Relaxed structures: P63/mmc BN(0001) on I41/a BaAu2O4(110)

8 cells of BN(0001) on 1 of BaAu2O4(110), with [5-1-40] along [1-11]; the film is strained by +4.8% and +2.7% in the plane and +0.4% along its normal. The learned potential PET-MAD placed the film on the substrate, for up to three pairs of terminations. DFT then relaxed up to 6 Å on each side of the interface, with the rest of the substrate held and the rest of the film rigid, and the same atoms of each slab alone.

The interface (16 Au, 48 B, 8 Ba, 48 N and 32 O atoms), relaxed in r2SCAN+rVV10:
152
Lattice="6.8618 0 0 -0.8444 6.8096 0 0 0 50.4" pbc="T T F"
Au 3.118 5.536 6.704
O 4.767 0.606 6.807
O 3.661 3.666 6.936
Ba 6.115 3.21 7.334
O 1.512 4.972 7.811
O 5.948 5.922 7.987
Au 0.81 6.715 8.563
Au 4.301 6.786 8.712
O 0.833 1.652 9.117
O 3.366 0.697 9.335
Ba 2.927 3.365 9.587
O 5.728 3.297 10.055
O 4.402 5.716 10.419
Au 6.641 1.679 10.833
Au 6.224 5.074 10.878
O 1.195 4.465 11.413
O 0.711 0.069 11.607
Ba 3.431 0 11.979
O 3.007 2.678 12.364
O 5.55 1.673 12.525
Au 1.293 3.405 13.115
Au 4.724 3.405 13.115
O 3.898 5.136 13.704
O -0.42 4.132 13.865
Ba 0 0 14.251
O 1.865 6.718 14.636
O 1.4 2.309 14.797
Au 3.22 1.702 15.386
Au 2.798 5.107 15.386
O 5.04 1.096 15.976
O 3.73 3.496 16.137
Ba -0.422 3.405 16.522
O 6.015 6.082 16.908
O 1.697 5.078 17.069
Au 1.715 0 17.658
Au 5.146 0 17.658
O 0.889 1.732 18.248
O 3.433 0.727 18.409
Ba 3.003 3.436 18.828
O 5.766 3.334 19.212
O 4.439 5.71 19.33
Au -0.188 1.723 19.977
Au -0.613 5.119 19.993
O 1.188 4.539 20.659
O 0.695 0.101 20.765
Ba 3.424 0.054 20.892
O 3.101 2.754 21.446
O 5.588 1.71 21.682
Au 1.382 3.327 22.285
Au 4.8 3.445 22.29
O 3.922 5.306 22.603
O -0.329 4.067 23.082
Ba 5.99 6.779 23.421
Au 3.139 0.638 23.848
O 1.654 2.007 23.784
O 3.59 5.822 23.958
N 1.794 0.093 26.833
B 0.332 0.379 26.842
N 4.268 0.944 26.823
B 2.797 1.234 26.826
N -0.13 1.793 26.809
B 5.266 2.081 26.816
N 2.341 2.649 26.842
B 0.878 2.93 26.802
N 4.806 3.497 26.814
B 3.338 3.781 26.824
N 0.413 4.35 26.812
B 5.81 4.624 26.808
N 2.878 5.201 26.848
B 1.416 5.479 26.831
N 5.351 6.052 26.802
B 3.876 6.329 26.822
B 1.741 0.08 30.108
N 0.275 0.363 30.107
B 4.208 0.932 30.109
N 2.741 1.213 30.109
B -0.185 1.784 30.108
N 5.21 2.064 30.107
B 2.283 2.634 30.109
N 0.816 2.916 30.109
B 4.749 3.485 30.107
N 3.284 3.768 30.109
B 0.355 4.336 30.108
N 5.75 4.619 30.107
B 2.823 5.188 30.106
N 1.356 5.469 30.108
B 5.29 6.039 30.108
N 3.824 6.321 30.108
N 1.758 0.103 33.361
B 0.292 0.385 33.361
N 4.226 0.955 33.361
B 2.759 1.236 33.361
N -0.168 1.806 33.361
B 5.227 2.087 33.361
N 2.299 2.657 33.361
B 0.833 2.939 33.361
N 4.767 3.508 33.361
B 3.3 3.79 33.361
N 0.373 4.359 33.361
B 5.768 4.641 33.361
N 2.84 5.211 33.361
B 1.374 5.492 33.361
N 5.308 6.062 33.361
B 3.841 6.343 33.361
B 1.755 0.101 36.609
N 0.289 0.384 36.61
B 4.223 0.953 36.609
N 2.757 1.235 36.61
B -0.171 1.804 36.609
N 5.224 2.086 36.61
B 2.296 2.655 36.609
N 0.83 2.937 36.61
B 4.764 3.506 36.609
N 3.298 3.788 36.61
B 0.37 4.357 36.609
N 5.765 4.639 36.61
B 2.837 5.209 36.609
N 1.371 5.491 36.61
B 5.305 6.06 36.609
N 3.839 6.342 36.61
N 1.769 0.113 40.028
B 0.304 0.394 40.029
N 4.237 0.964 40.028
B 2.771 1.245 40.029
N -0.157 1.815 40.028
B 5.239 2.096 40.029
N 2.31 2.666 40.028
B 0.845 2.947 40.029
N 4.778 3.518 40.028
B 3.312 3.799 40.029
N 0.384 4.369 40.028
B 5.78 4.65 40.029
N 2.851 5.22 40.028
B 1.386 5.501 40.029
N 5.319 6.071 40.028
B 3.853 6.352 40.029
B 1.75 0.082 43.419
N 0.284 0.365 43.42
B 4.218 0.933 43.419
N 2.752 1.216 43.42
B -0.176 1.784 43.419
N 5.22 2.067 43.42
B 2.291 2.636 43.419
N 0.826 2.918 43.42
B 4.759 3.487 43.419
N 3.293 3.769 43.42
B 0.365 4.338 43.419
N 5.761 4.621 43.42
B 2.833 5.189 43.419
N 1.366 5.472 43.42
B 5.3 6.041 43.419
N 3.834 6.323 43.42

The strained slab of P63/mmc BN(0001) alone (48 B and 48 N atoms), relaxed in r2SCAN+rVV10:
96
Lattice="6.8618 0 0 -0.8444 6.8096 0 0 0 30.24" pbc="T T F"
N 1.785 0.055 6.681
B 0.319 0.337 6.683
N 4.252 0.906 6.681
B 2.787 1.188 6.685
N -0.142 1.757 6.681
B 5.255 2.04 6.684
N 2.326 2.608 6.681
B 0.86 2.891 6.684
N 4.793 3.459 6.681
B 3.328 3.742 6.684
N 0.399 4.311 6.681
B 5.795 4.593 6.684
N 2.867 5.162 6.681
B 1.401 5.444 6.684
N 5.335 6.013 6.681
B 3.869 6.295 6.684
B 1.761 0.033 10.082
N 0.293 0.316 10.082
B 4.228 0.884 10.082
N 2.761 1.167 10.082
B -0.166 1.736 10.081
N 5.229 2.018 10.081
B 2.301 2.587 10.081
N 0.834 2.869 10.082
B 4.769 3.438 10.082
N 3.302 3.72 10.082
B 0.375 4.289 10.081
N 5.77 4.572 10.082
B 2.843 5.141 10.081
N 1.376 5.422 10.081
B 5.31 5.992 10.082
N 3.843 6.274 10.082
N 1.765 0.047 13.5
B 0.299 0.328 13.5
N 4.233 0.898 13.5
B 2.766 1.179 13.5
N -0.161 1.749 13.5
B 5.234 2.031 13.5
N 2.306 2.6 13.5
B 0.84 2.882 13.5
N 4.774 3.451 13.5
B 3.308 3.733 13.5
N 0.38 4.303 13.5
B 5.775 4.584 13.5
N 2.847 5.154 13.5
B 1.381 5.436 13.5
N 5.315 6.005 13.5
B 3.849 6.287 13.5
B 1.762 0.045 16.749
N 0.296 0.327 16.749
B 4.23 0.896 16.749
N 2.764 1.178 16.749
B -0.164 1.747 16.749
N 5.231 2.029 16.749
B 2.304 2.598 16.749
N 0.837 2.88 16.749
B 4.771 3.449 16.749
N 3.305 3.732 16.749
B 0.377 4.301 16.749
N 5.773 4.583 16.749
B 2.845 5.152 16.749
N 1.378 5.434 16.749
B 5.312 6.003 16.749
N 3.846 6.285 16.749
N 1.776 0.056 20.167
B 0.311 0.337 20.168
N 4.244 0.907 20.167
B 2.779 1.188 20.168
N -0.15 1.758 20.167
B 5.246 2.039 20.168
N 2.317 2.61 20.167
B 0.852 2.891 20.168
N 4.785 3.461 20.167
B 3.319 3.742 20.168
N 0.391 4.312 20.167
B 5.787 4.593 20.168
N 2.858 5.163 20.167
B 1.393 5.444 20.168
N 5.326 6.014 20.167
B 3.861 6.295 20.168
B 1.758 0.025 23.559
N 0.292 0.308 23.559
B 4.225 0.876 23.559
N 2.759 1.159 23.559
B -0.169 1.728 23.559
N 5.227 2.01 23.559
B 2.299 2.579 23.559
N 0.833 2.861 23.559
B 4.766 3.43 23.559
N 3.3 3.713 23.559
B 0.372 4.281 23.559
N 5.768 4.564 23.559
B 2.84 5.133 23.559
N 1.374 5.415 23.559
B 5.307 5.984 23.559
N 3.841 6.266 23.559
